Relaxed structures from a DFT study of SiBr2Cl2 adsorbed on Si-terminated hexagonal MoSi2(10-11)

They can include metastable forms and reference structures, such as a clean host or a free molecule. Learned potentials proposed many of the starting structures, and made any amorphous part.

A slab (Br2Cl2Mo18Si43), relaxed in rev-vdW-DF2 with the first 27 atoms held:
65
Lattice="10.3614 0 0 -1.1248 10.3002 0 0 0 25" pbc="T T F"
Si 4.466 0.665 6
Si 9.451 2.389 6.018
Si 7.545 4.098 6
Si 2.169 5.822 6.018
Si 0.262 7.532 6
Si 5.248 9.255 6.018
Si 1.502 1.751 6.596
Si 4.58 5.184 6.596
Si 7.659 8.617 6.596
Si 7.383 1.099 7.139
Mo 5.476 2.832 7.148
Si 0.1 4.532 7.139
Mo 8.555 6.265 7.148
Si 3.179 7.965 7.139
Mo 1.273 9.699 7.148
Mo 9.818 0.487 7.717
Mo 2.536 3.92 7.717
Mo 5.614 7.354 7.717
Si 3.408 1.566 8.296
Mo 8.417 3.292 8.287
Si 6.487 4.999 8.296
Mo 1.134 6.726 8.287
Si -0.796 8.433 8.296
Mo 4.213 10.159 8.287
Si 0.491 2.657 8.839
Si 3.57 6.09 8.839
Si 6.649 9.524 8.839
Si 1.392 0.373 9.373
Si 6.364 2.105 9.43
Si 4.47 3.806 9.373
Si 9.442 5.538 9.431
Si 7.549 7.24 9.374
Si 2.161 8.972 9.43
Si 8.768 1.482 10.086
Si 1.485 4.915 10.086
Si 4.565 8.347 10.084
Mo 2.341 2.559 10.476
Mo 5.422 5.99 10.476
Mo 8.501 9.426 10.478
Si 4.275 0.841 10.59
Si 7.353 4.274 10.592
Si 0.07 7.708 10.591
Mo 6.704 0.189 11.178
Mo 9.782 3.626 11.182
Mo 2.499 7.059 11.179
Mo 5.258 3.054 11.614
Mo 8.337 6.49 11.618
Mo 1.057 9.922 11.614
Si 0.319 1.282 11.83
Si 3.396 4.714 11.832
Si 6.474 8.148 11.833
Si 7.659 2.405 12.235
Si 0.377 5.842 12.235
Si 3.458 9.273 12.233
Si 8.775 0.023 12.828
Si 3.225 1.738 12.822
Si 1.495 3.453 12.829
Si 6.3 5.176 12.829
Si 4.564 6.885 12.82
Si 9.384 8.609 12.828
Br 5.863 1.238 15.645
Br 2.735 8.551 15.883
Cl 6.204 8.416 16.008
Si 4.593 9.538 16.567
Cl 4.562 9.707 18.598

A slab (Br2Cl2Mo18Si43), relaxed in rev-vdW-DF2 with the first 27 atoms held:
65
Lattice="10.3614 0 0 -1.1248 10.3002 0 0 0 25" pbc="T T F"
Si 4.466 0.665 6
Si 9.451 2.389 6.018
Si 7.545 4.098 6
Si 2.169 5.822 6.018
Si 0.262 7.532 6
Si 5.248 9.255 6.018
Si 1.502 1.751 6.596
Si 4.58 5.184 6.596
Si 7.659 8.617 6.596
Si 7.383 1.099 7.139
Mo 5.476 2.832 7.148
Si 0.1 4.532 7.139
Mo 8.555 6.265 7.148
Si 3.179 7.965 7.139
Mo 1.273 9.699 7.148
Mo 9.818 0.487 7.717
Mo 2.536 3.92 7.717
Mo 5.614 7.354 7.717
Si 3.408 1.566 8.296
Mo 8.417 3.292 8.287
Si 6.487 4.999 8.296
Mo 1.134 6.726 8.287
Si -0.796 8.433 8.296
Mo 4.213 10.159 8.287
Si 0.491 2.657 8.839
Si 3.57 6.09 8.839
Si 6.649 9.524 8.839
Si 1.391 0.373 9.374
Si 6.364 2.104 9.431
Si 4.47 3.806 9.374
Si 9.444 5.539 9.429
Si 7.549 7.24 9.373
Si 2.161 8.972 9.43
Si 8.769 1.482 10.085
Si 1.488 4.912 10.08
Si 4.566 8.347 10.085
Mo 2.344 2.557 10.477
Mo 5.42 5.991 10.479
Mo 8.5 9.426 10.479
Si 4.275 0.839 10.592
Si 7.354 4.274 10.59
Si 0.07 7.709 10.588
Mo 6.704 0.19 11.181
Mo 9.784 3.626 11.177
Mo 2.499 7.058 11.175
Mo 5.259 3.054 11.616
Mo 8.338 6.488 11.611
Mo 1.056 9.92 11.616
Si 0.318 1.282 11.836
Si 3.394 4.714 11.836
Si 6.476 8.146 11.835
Si 7.659 2.405 12.23
Si 0.376 5.839 12.222
Si 3.455 9.269 12.232
Si 8.778 0.019 12.832
Si 3.225 1.738 12.826
Si 1.495 3.453 12.826
Si 6.311 5.171 12.825
Si 4.569 6.884 12.831
Si 9.384 8.6 12.825
Br 8.989 3.616 15.608
Br 1.013 6.338 15.639
Cl 7.983 6.904 16.116
Si 9.48 5.576 16.501
Cl 9.703 5.37 18.517

A slab (Br2Cl2Mo18Si43), relaxed in rev-vdW-DF2 with the first 27 atoms held:
65
Lattice="10.3614 0 0 -1.1248 10.3002 0 0 0 25" pbc="T T F"
Si 4.466 0.665 6
Si 9.451 2.389 6.018
Si 7.545 4.098 6
Si 2.169 5.822 6.018
Si 0.262 7.532 6
Si 5.248 9.255 6.018
Si 1.502 1.751 6.596
Si 4.58 5.184 6.596
Si 7.659 8.617 6.596
Si 7.383 1.099 7.139
Mo 5.476 2.832 7.148
Si 0.1 4.532 7.139
Mo 8.555 6.265 7.148
Si 3.179 7.965 7.139
Mo 1.273 9.699 7.148
Mo 9.818 0.487 7.717
Mo 2.536 3.92 7.717
Mo 5.614 7.354 7.717
Si 3.408 1.566 8.296
Mo 8.417 3.292 8.287
Si 6.487 4.999 8.296
Mo 1.134 6.726 8.287
Si -0.796 8.433 8.296
Mo 4.213 10.159 8.287
Si 0.491 2.657 8.839
Si 3.57 6.09 8.839
Si 6.649 9.524 8.839
Si 1.391 0.373 9.373
Si 6.364 2.105 9.431
Si 4.471 3.807 9.374
Si 9.443 5.539 9.43
Si 7.549 7.24 9.373
Si 2.16 8.972 9.431
Si 8.767 1.482 10.086
Si 1.486 4.913 10.083
Si 4.564 8.349 10.086
Mo 2.343 2.556 10.476
Mo 5.422 5.992 10.477
Mo 8.499 9.426 10.477
Si 4.274 0.841 10.592
Si 7.352 4.274 10.591
Si 0.071 7.708 10.589
Mo 6.702 0.193 11.181
Mo 9.781 3.626 11.18
Mo 2.501 7.056 11.181
Mo 5.258 3.056 11.618
Mo 8.339 6.489 11.612
Mo 1.054 9.921 11.615
Si 0.316 1.28 11.831
Si 3.394 4.714 11.831
Si 6.478 8.149 11.83
Si 7.659 2.409 12.235
Si 0.379 5.839 12.231
Si 3.454 9.274 12.235
Si 8.777 0.02 12.83
Si 3.221 1.742 12.829
Si 1.484 3.451 12.822
Si 6.307 5.176 12.827
Si 4.574 6.891 12.826
Si 9.383 8.603 12.824
Cl 1.732 8.102 15.624
Br -0.389 5.373 15.834
Br 3.2 4.991 16.067
Si 1.49 6.297 16.548
Cl 1.379 6.583 18.564

A slab (Br2Cl2Mo18Si43), relaxed in rev-vdW-DF2 with the first 27 atoms held:
65
Lattice="10.3614 0 0 -1.1248 10.3002 0 0 0 25" pbc="T T F"
Si 4.466 0.665 6
Si 9.451 2.389 6.018
Si 7.545 4.098 6
Si 2.169 5.822 6.018
Si 0.262 7.532 6
Si 5.248 9.255 6.018
Si 1.502 1.751 6.596
Si 4.58 5.184 6.596
Si 7.659 8.617 6.596
Si 7.383 1.099 7.139
Mo 5.476 2.832 7.148
Si 0.1 4.532 7.139
Mo 8.555 6.265 7.148
Si 3.179 7.965 7.139
Mo 1.273 9.699 7.148
Mo 9.818 0.487 7.717
Mo 2.536 3.92 7.717
Mo 5.614 7.354 7.717
Si 3.408 1.566 8.296
Mo 8.417 3.292 8.287
Si 6.487 4.999 8.296
Mo 1.134 6.726 8.287
Si -0.796 8.433 8.296
Mo 4.213 10.159 8.287
Si 0.491 2.657 8.839
Si 3.57 6.09 8.839
Si 6.649 9.524 8.839
Si 1.392 0.373 9.374
Si 6.364 2.105 9.43
Si 4.471 3.806 9.373
Si 9.443 5.538 9.431
Si 7.549 7.239 9.373
Si 2.16 8.972 9.431
Si 8.768 1.48 10.084
Si 1.485 4.915 10.086
Si 4.564 8.348 10.086
Mo 2.344 2.559 10.478
Mo 5.421 5.992 10.477
Mo 8.501 9.423 10.475
Si 4.274 0.841 10.591
Si 7.354 4.274 10.59
Si 0.071 7.707 10.592
Mo 6.703 0.192 11.179
Mo 9.783 3.623 11.178
Mo 2.499 7.06 11.181
Mo 5.261 3.055 11.614
Mo 8.337 6.488 11.615
Mo 1.054 9.923 11.618
Si 0.316 1.281 11.833
Si 3.398 4.715 11.83
Si 6.474 8.147 11.832
Si 7.662 2.406 12.233
Si 0.376 5.838 12.235
Si 3.456 9.276 12.235
Si 8.768 0.018 12.819
Si 3.227 1.742 12.828
Si 1.493 3.457 12.827
Si 6.304 5.171 12.823
Si 4.573 6.886 12.829
Si 9.379 8.61 12.829
Br 8.941 4.626 15.639
Br 6.96 1.626 15.89
Cl 0.069 1.515 16.004
Si 8.813 2.627 16.566
Cl 8.788 2.799 18.597
